Relaxed structures from a DFT study of NF3 adsorbed on 4H-SiC(0001), with one OH on each top Si atom

They can include metastable forms and reference structures, such as a clean host or a free molecule. Learned potentials proposed many of the starting structures, and made any amorphous part.

A slab (C48F3H24NO12Si48), relaxed in r2SCAN+rVV10 with the first 36 atoms held:
136
Lattice="10.6518 0 0 -5.3259 9.2248 0 0 0 28" pbc="T T F"
H 0 0 5
H 5.326 0 5
H 2.663 1.538 5
H 7.989 1.538 5
H 0 3.075 5
H 5.326 3.075 5
H -2.663 4.613 5
H 2.663 4.613 5
H 0 6.15 5
H 5.326 6.15 5
H -2.663 7.688 5
H 2.663 7.688 5
C 0 0 6.098
C 5.326 0 6.098
C 2.663 1.537 6.098
C 7.989 1.537 6.098
C 0 3.075 6.098
C 5.326 3.075 6.098
C -2.663 4.612 6.098
C 2.663 4.612 6.098
C 0 6.15 6.098
C 5.326 6.15 6.098
C -2.663 7.687 6.098
C 2.663 7.687 6.098
Si 3.551 0 6.729
Si 8.877 0 6.729
Si 0.888 1.537 6.729
Si 6.213 1.537 6.729
Si -1.775 3.075 6.729
Si 3.551 3.075 6.729
Si 0.888 4.612 6.729
Si 6.213 4.612 6.729
Si -1.775 6.15 6.729
Si 3.551 6.15 6.729
Si -4.438 7.687 6.729
Si 0.888 7.687 6.729
C 3.551 0.001 8.617
C 8.877 0.001 8.617
C 0.888 1.536 8.617
C 6.214 1.536 8.617
C -1.775 3.076 8.617
C 3.551 3.076 8.617
C 0.888 4.611 8.617
C 6.214 4.611 8.617
C -1.775 6.151 8.617
C 3.551 6.151 8.617
C -4.438 7.686 8.617
C 0.888 7.686 8.617
Si 2.663 1.539 9.246
Si 7.989 1.539 9.246
Si 0.001 3.073 9.246
Si 5.326 3.073 9.246
Si -2.663 4.614 9.246
Si 2.663 4.614 9.246
Si 0.001 6.148 9.246
Si 5.326 6.148 9.246
Si -2.662 7.689 9.246
Si 2.663 7.689 9.246
Si -5.325 9.223 9.246
Si 0 9.223 9.246
C 2.664 1.542 11.129
C 7.99 1.542 11.129
C 0.001 3.07 11.129
C 5.326 3.07 11.129
C -2.662 4.617 11.129
C 2.664 4.617 11.129
C 0.001 6.145 11.129
C 5.326 6.146 11.129
C -2.662 7.692 11.129
C 2.664 7.692 11.129
C 0 9.22 11.129
C 5.327 9.22 11.129
Si 1.776 0.007 11.764
Si 7.102 0.006 11.764
Si 4.439 1.531 11.764
Si 9.765 1.531 11.764
Si 1.776 3.082 11.764
Si 7.102 3.081 11.764
Si -0.887 4.606 11.764
Si 4.439 4.606 11.764
Si -3.55 6.157 11.763
Si 1.776 6.156 11.764
Si -0.887 7.681 11.764
Si 4.439 7.681 11.764
C 1.781 0.017 13.656
C 7.107 0.017 13.655
C 4.444 1.52 13.656
C 9.771 1.52 13.655
C 1.781 3.092 13.656
C 7.107 3.092 13.656
C -0.882 4.595 13.656
C 4.444 4.596 13.656
C -3.545 6.168 13.653
C 1.781 6.167 13.656
C -0.882 7.67 13.656
C 4.444 7.67 13.656
Si 2.676 1.557 14.265
Si 8.002 1.557 14.264
Si 0.013 3.055 14.265
Si 5.338 3.056 14.266
Si -2.651 4.633 14.262
Si 2.676 4.632 14.265
Si 0.012 6.13 14.266
Si 5.339 6.13 14.264
Si -2.65 7.707 14.264
Si 2.675 7.707 14.265
Si -5.313 9.205 14.265
Si 0.013 9.205 14.265
O 2.779 1.634 15.914
O 8.111 1.63 15.911
O 0.119 2.981 15.914
O 5.434 2.98 15.915
O -2.558 4.717 15.911
O 2.78 4.709 15.914
O 0.116 6.053 15.914
O 5.448 6.054 15.913
O -2.549 7.782 15.913
O 2.779 7.784 15.914
O -5.209 9.129 15.913
O 0.116 9.129 15.914
H 1.981 2.003 16.324
H 7.318 1.997 16.334
H -0.676 2.617 16.333
H 4.635 2.608 16.32
H 1.982 5.075 16.326
H 7.306 5.12 16.308
H -0.681 5.685 16.327
H 4.656 5.679 16.329
H 1.979 8.15 16.325
H -3.346 8.153 16.323
H -0.681 8.76 16.325
H 4.644 8.764 16.325
N 7.536 3.155 18.465
F -1.753 3.364 18.558
F 7.041 4.431 18.651
F 7.261 2.571 19.685

A slab (C48F3H24NO12Si48), relaxed in r2SCAN+rVV10 with the first 36 atoms held:
136
Lattice="10.6518 0 0 -5.3259 9.2248 0 0 0 28" pbc="T T F"
H 0 0 5
H 5.326 0 5
H 2.663 1.538 5
H 7.989 1.538 5
H 0 3.075 5
H 5.326 3.075 5
H -2.663 4.613 5
H 2.663 4.613 5
H 0 6.15 5
H 5.326 6.15 5
H -2.663 7.688 5
H 2.663 7.688 5
C 0 0 6.098
C 5.326 0 6.098
C 2.663 1.537 6.098
C 7.989 1.537 6.098
C 0 3.075 6.098
C 5.326 3.075 6.098
C -2.663 4.612 6.098
C 2.663 4.612 6.098
C 0 6.15 6.098
C 5.326 6.15 6.098
C -2.663 7.687 6.098
C 2.663 7.687 6.098
Si 3.551 0 6.729
Si 8.877 0 6.729
Si 0.888 1.537 6.729
Si 6.213 1.537 6.729
Si -1.775 3.075 6.729
Si 3.551 3.075 6.729
Si 0.888 4.612 6.729
Si 6.213 4.612 6.729
Si -1.775 6.15 6.729
Si 3.551 6.15 6.729
Si -4.438 7.687 6.729
Si 0.888 7.687 6.729
C 3.551 0.001 8.617
C 8.877 0.001 8.617
C 0.888 1.536 8.617
C 6.213 1.536 8.617
C -1.775 3.076 8.617
C 3.551 3.076 8.617
C 0.888 4.611 8.617
C 6.214 4.611 8.617
C -1.775 6.151 8.617
C 3.551 6.151 8.617
C -4.438 7.686 8.617
C 0.888 7.686 8.617
Si 2.663 1.539 9.247
Si 7.989 1.539 9.246
Si 0 3.074 9.246
Si 5.326 3.073 9.247
Si -2.663 4.614 9.246
Si 2.663 4.614 9.247
Si 0 6.148 9.246
Si 5.326 6.148 9.246
Si -2.663 7.689 9.247
Si 2.663 7.689 9.246
Si -5.326 9.223 9.246
Si 0 9.223 9.246
C 2.663 1.542 11.13
C 7.989 1.542 11.129
C 0.001 3.071 11.129
C 5.326 3.07 11.13
C -2.663 4.617 11.13
C 2.663 4.617 11.13
C 0 6.145 11.13
C 5.327 6.145 11.13
C -2.663 7.692 11.13
C 2.663 7.692 11.129
C 0 9.22 11.13
C 5.326 9.22 11.13
Si 1.775 0.006 11.766
Si 7.102 0.007 11.764
Si 4.438 1.531 11.765
Si 9.764 1.532 11.763
Si 1.776 3.082 11.765
Si 7.101 3.082 11.765
Si -0.887 4.606 11.765
Si 4.439 4.606 11.765
Si -3.55 6.157 11.765
Si 1.775 6.156 11.764
Si -0.887 7.681 11.764
Si 4.438 7.68 11.764
C 1.78 0.017 13.659
C 7.107 0.018 13.656
C 4.444 1.52 13.658
C 9.769 1.522 13.654
C 1.781 3.092 13.657
C 7.107 3.092 13.656
C -0.882 4.595 13.657
C 4.444 4.596 13.658
C -3.545 6.168 13.658
C 1.781 6.167 13.656
C -0.882 7.67 13.655
C 4.443 7.67 13.654
Si 2.675 1.557 14.267
Si 8.001 1.558 14.265
Si 0.012 3.055 14.266
Si 5.338 3.055 14.266
Si -2.651 4.632 14.266
Si 2.675 4.633 14.266
Si 0.012 6.13 14.265
Si 5.339 6.131 14.266
Si -2.65 7.707 14.267
Si 2.675 7.707 14.264
Si 0.013 9.205 14.265
Si 5.335 9.206 14.262
O 2.776 1.631 15.916
O 8.103 1.633 15.913
O 0.117 2.976 15.914
O 5.442 2.978 15.915
O -2.549 4.708 15.915
O 2.776 4.709 15.915
O 0.115 6.053 15.914
O 5.444 6.059 15.915
O -2.533 7.78 15.915
O 2.78 7.784 15.913
O -5.236 9.131 15.91
O 0.116 9.126 15.914
H 1.983 2.011 16.327
H 7.307 2.005 16.324
H -0.674 2.597 16.329
H 4.646 2.609 16.326
H 1.978 5.077 16.324
H 7.303 5.075 16.324
H -0.683 5.684 16.325
H 4.645 5.697 16.33
H -3.316 8.153 16.349
H 1.984 8.156 16.325
H -0.678 8.744 16.32
H 4.618 8.747 16.308
F 1.078 1.315 18.469
N -3.984 9.184 18.499
F 5.428 8.665 18.819
F -3.311 9.058 19.699
